Relaxed structures: P63/mmc Ti2AlN(10-10) on R-3m PtCoO2(01-12)

2 cells of Ti2AlN(10-10) on 5 of PtCoO2(01-12), with [1-210] along [01-1-1]; the film is strained by +3.5% and +3.5% in the plane and −1.3% along its normal. The learned potential PET-MAD placed the film on the substrate, for up to three pairs of terminations. DFT then relaxed up to 6 Å on each side of the interface, with the rest of the substrate held and the rest of the film rigid, and the same atoms of each slab alone.

The interface (20 Al, 25 Co, 20 N, 50 O, 25 Pt and 40 Ti atoms), relaxed in r2SCAN+rVV10:
180
Lattice="0 6.1582 0 -14.0768 0 0 0 0 38.4" pbc="T T F"
O -12.667 2.413 7.056
O -9.852 2.413 7.056
O -7.036 2.413 7.056
O -4.221 2.413 7.056
O -1.406 2.413 7.056
Pt -12.668 0.534 7.611
Pt -9.852 0.534 7.611
Pt -7.037 0.534 7.611
Pt -4.222 0.534 7.611
Pt -1.406 0.534 7.611
Co -14.074 3.49 7.567
Co -11.259 3.49 7.567
Co -8.443 3.49 7.567
Co -5.628 3.49 7.567
Co -2.812 3.49 7.567
O -12.666 4.723 8.023
O -9.851 4.723 8.023
O -7.036 4.723 8.023
O -4.22 4.723 8.023
O -1.405 4.723 8.023
O -11.261 3.092 9.371
O -8.445 3.092 9.371
O -5.63 3.092 9.371
O -2.815 3.092 9.371
O 0.001 3.092 9.371
Pt -11.262 1.155 9.915
Pt -8.447 1.155 9.915
Pt -5.632 1.155 9.915
Pt -2.816 1.155 9.915
Pt -0.001 1.155 9.915
Co -12.669 4.237 9.871
Co -9.853 4.237 9.871
Co -7.038 4.237 9.871
Co -4.223 4.237 9.871
Co -1.407 4.237 9.871
O -11.261 5.376 10.409
O -8.446 5.376 10.409
O -5.63 5.376 10.409
O -2.815 5.376 10.409
O 0 5.376 10.409
O -12.668 3.728 11.698
O -9.853 3.728 11.698
O -7.037 3.728 11.698
O -4.222 3.728 11.698
O -1.407 3.728 11.698
Pt -12.669 1.792 12.221
Pt -9.854 1.792 12.221
Pt -7.038 1.792 12.221
Pt -4.223 1.792 12.221
Pt -1.408 1.792 12.221
Co -11.261 4.871 12.221
Co -8.446 4.871 12.221
Co -5.631 4.871 12.221
Co -2.815 4.871 12.221
Co 0 4.871 12.221
O -12.669 6.022 12.737
O -9.854 6.022 12.737
O -7.035 6.022 12.745
O -1.411 6.022 12.745
O -4.223 6.023 12.755
O -11.262 4.371 14.038
O -8.437 4.374 14.039
O -0.011 4.374 14.039
O -5.621 4.373 14.054
O -2.826 4.373 14.053
Pt -11.262 2.43 14.52
Pt -8.443 2.433 14.515
Pt -0.004 2.433 14.515
Pt -5.627 2.445 14.578
Pt -2.82 2.445 14.578
Co -12.671 5.525 14.557
Co -9.853 5.525 14.557
Co -7.035 5.527 14.581
Co -4.224 5.532 14.601
Co -1.412 5.527 14.581
O -11.262 0.515 15.04
O -8.443 0.517 15.025
O -0.004 0.517 15.026
O -5.636 0.526 15.12
O -2.811 0.526 15.12
O -12.676 5.001 16.391
O -9.85 5.001 16.391
O -7.012 5.035 16.423
O -1.436 5.034 16.422
O -4.224 5.061 16.447
Pt -12.689 3.051 16.887
Pt -9.837 3.051 16.886
Pt -7.053 3.099 16.931
Pt -4.224 3.083 16.929
Pt -1.395 3.099 16.93
Co -5.613 0.083 16.97
Co -2.836 0.082 16.969
Co -11.263 6.117 16.985
Co -8.437 6.125 16.955
Co -0.012 6.125 16.956
O -12.687 1.111 17.428
O -9.839 1.111 17.425
O -4.224 1.182 17.507
O -7.091 1.176 17.57
O -1.358 1.176 17.569
Ti -13.901 1.322 18.95
Ti -8.631 1.322 18.949
Ti -8.669 4.443 18.948
Al -11.265 3.15 18.983
Ti -13.862 4.443 18.951
Al -11.265 5.825 19.341
N -7.617 2.89 19.92
N -0.842 2.89 19.919
N -7.584 5.936 19.909
N -0.875 5.937 19.908
Ti -6.586 1.326 20.77
Ti -1.874 1.326 20.769
Ti -6.573 4.416 20.766
Ti -1.888 4.417 20.765
Al -11.27 1.487 21.148
Al -11.271 4.318 21.413
Ti -13.572 5.961 21.535
Ti -8.966 5.959 21.534
Ti -13.648 2.878 21.571
Ti -8.892 2.877 21.569
Al -4.23 2.875 21.613
Al -4.23 5.946 21.601
N -7.736 1.329 22.434
N -0.727 1.33 22.434
N -7.727 4.419 22.429
N -0.736 4.42 22.429
Ti -6.558 2.873 23.303
Ti -1.905 2.871 23.304
Ti -6.572 5.953 23.292
Ti -1.89 5.952 23.293
Al -11.27 6.022 23.477
Al -11.27 2.81 23.552
Ti -13.615 1.34 24.119
Ti -8.925 1.33 24.118
Al -4.232 1.33 24.084
Ti -13.586 4.419 24.099
Ti -8.954 4.41 24.098
Al -4.231 4.416 24.08
N -7.75 2.868 24.978
N -0.712 2.878 24.978
N -7.75 5.947 24.978
N -0.712 5.957 24.978
Al -11.27 1.341 25.835
Ti -6.575 1.347 25.822
Ti -1.889 1.313 25.824
Al -11.27 4.42 25.835
Ti -6.575 4.426 25.822
Ti -1.889 4.392 25.824
Al -4.232 2.871 26.595
Al -4.232 5.95 26.595
Ti -13.615 2.873 26.67
Ti -8.926 2.867 26.668
Ti -8.926 5.946 26.668
Ti -13.615 5.953 26.67
N -7.76 1.333 27.508
N -0.707 1.332 27.508
N -7.76 4.412 27.508
N -0.707 4.411 27.508
Ti -6.54 2.874 28.307
Ti -1.922 2.866 28.309
Ti -1.922 5.945 28.309
Ti -6.54 5.953 28.307
Al -11.267 2.882 28.407
Al -11.267 5.962 28.407
Al -4.23 1.331 29.024
Al -4.23 4.411 29.024
Ti -13.713 1.331 29.24
Ti -8.827 1.333 29.237
Ti -13.713 4.41 29.24
Ti -8.827 4.412 29.237
N -7.713 2.873 30.114
N -0.749 2.871 30.114
N -7.713 5.952 30.114
N -0.749 5.95 30.114
Ti -6.51 1.33 30.685
Ti -1.955 1.331 30.684
Ti -6.51 4.41 30.685
Ti -1.955 4.41 30.684
Al -4.236 2.87 31.364
Al -4.236 5.949 31.364

The strained slab of P63/mmc Ti2AlN(10-10) alone (20 Al, 20 N and 40 Ti atoms), relaxed in r2SCAN+rVV10:
80
Lattice="0 6.1582 0 -14.0768 0 0 0 0 25.92" pbc="T T F"
Al -11.277 2.866 6.509
Al -11.277 5.945 6.51
Ti -13.553 1.327 7.213
Ti -9.001 1.326 7.213
Ti -13.552 4.406 7.213
Ti -9.001 4.405 7.213
N -7.76 2.865 7.807
N -0.716 2.867 7.807
N -7.76 5.944 7.807
N -0.716 5.946 7.807
Ti -6.685 1.326 8.704
Ti -1.791 1.327 8.704
Ti -6.685 4.405 8.704
Ti -1.791 4.406 8.704
Al -11.276 1.327 8.912
Al -11.276 4.406 8.912
Al -4.238 2.866 9.519
Al -4.238 5.945 9.519
Ti -13.573 2.868 9.599
Ti -8.979 2.865 9.599
Ti -13.573 5.947 9.599
Ti -8.979 5.944 9.599
N -7.749 1.325 10.425
N -0.727 1.327 10.425
N -7.749 4.404 10.425
N -0.727 4.406 10.425
Al -11.276 2.867 11.34
Ti -6.576 2.866 11.265
Ti -1.9 2.865 11.265
Al -11.276 5.946 11.34
Ti -6.576 5.945 11.265
Ti -1.9 5.944 11.265
Al -4.238 1.326 12.033
Al -4.238 4.405 12.033
Ti -13.626 1.332 12.112
Ti -8.927 1.321 12.112
Ti -13.626 4.411 12.112
Ti -8.927 4.401 12.112
N -7.756 2.861 12.961
N -0.719 2.871 12.96
N -7.756 5.941 12.961
N -0.719 5.95 12.96
Al -11.277 1.334 13.817
Ti -6.582 1.34 13.804
Ti -1.896 1.306 13.806
Al -11.277 4.413 13.817
Ti -6.582 4.419 13.804
Ti -1.896 4.385 13.806
Al -4.238 2.864 14.577
Al -4.238 5.944 14.577
Ti -13.621 2.866 14.652
Ti -8.933 2.86 14.65
Ti -13.621 5.946 14.652
Ti -8.933 5.939 14.65
N -7.766 1.326 15.491
N -0.713 1.325 15.491
N -7.766 4.405 15.491
N -0.713 4.404 15.491
Ti -6.547 2.867 16.29
Ti -1.928 2.859 16.291
Ti -6.547 5.946 16.29
Ti -1.928 5.938 16.291
Al -11.274 2.875 16.39
Al -11.274 5.955 16.39
Al -4.236 1.325 17.007
Al -4.236 4.404 17.007
Ti -13.72 1.324 17.222
Ti -8.833 1.326 17.22
Ti -13.72 4.403 17.222
Ti -8.833 4.405 17.22
N -7.72 2.866 18.097
N -0.755 2.864 18.096
N -7.72 5.945 18.097
N -0.755 5.943 18.096
Ti -6.517 1.323 18.668
Ti -1.961 1.324 18.667
Ti -6.517 4.402 18.668
Ti -1.961 4.403 18.667
Al -4.243 2.863 19.346
Al -4.243 5.942 19.346
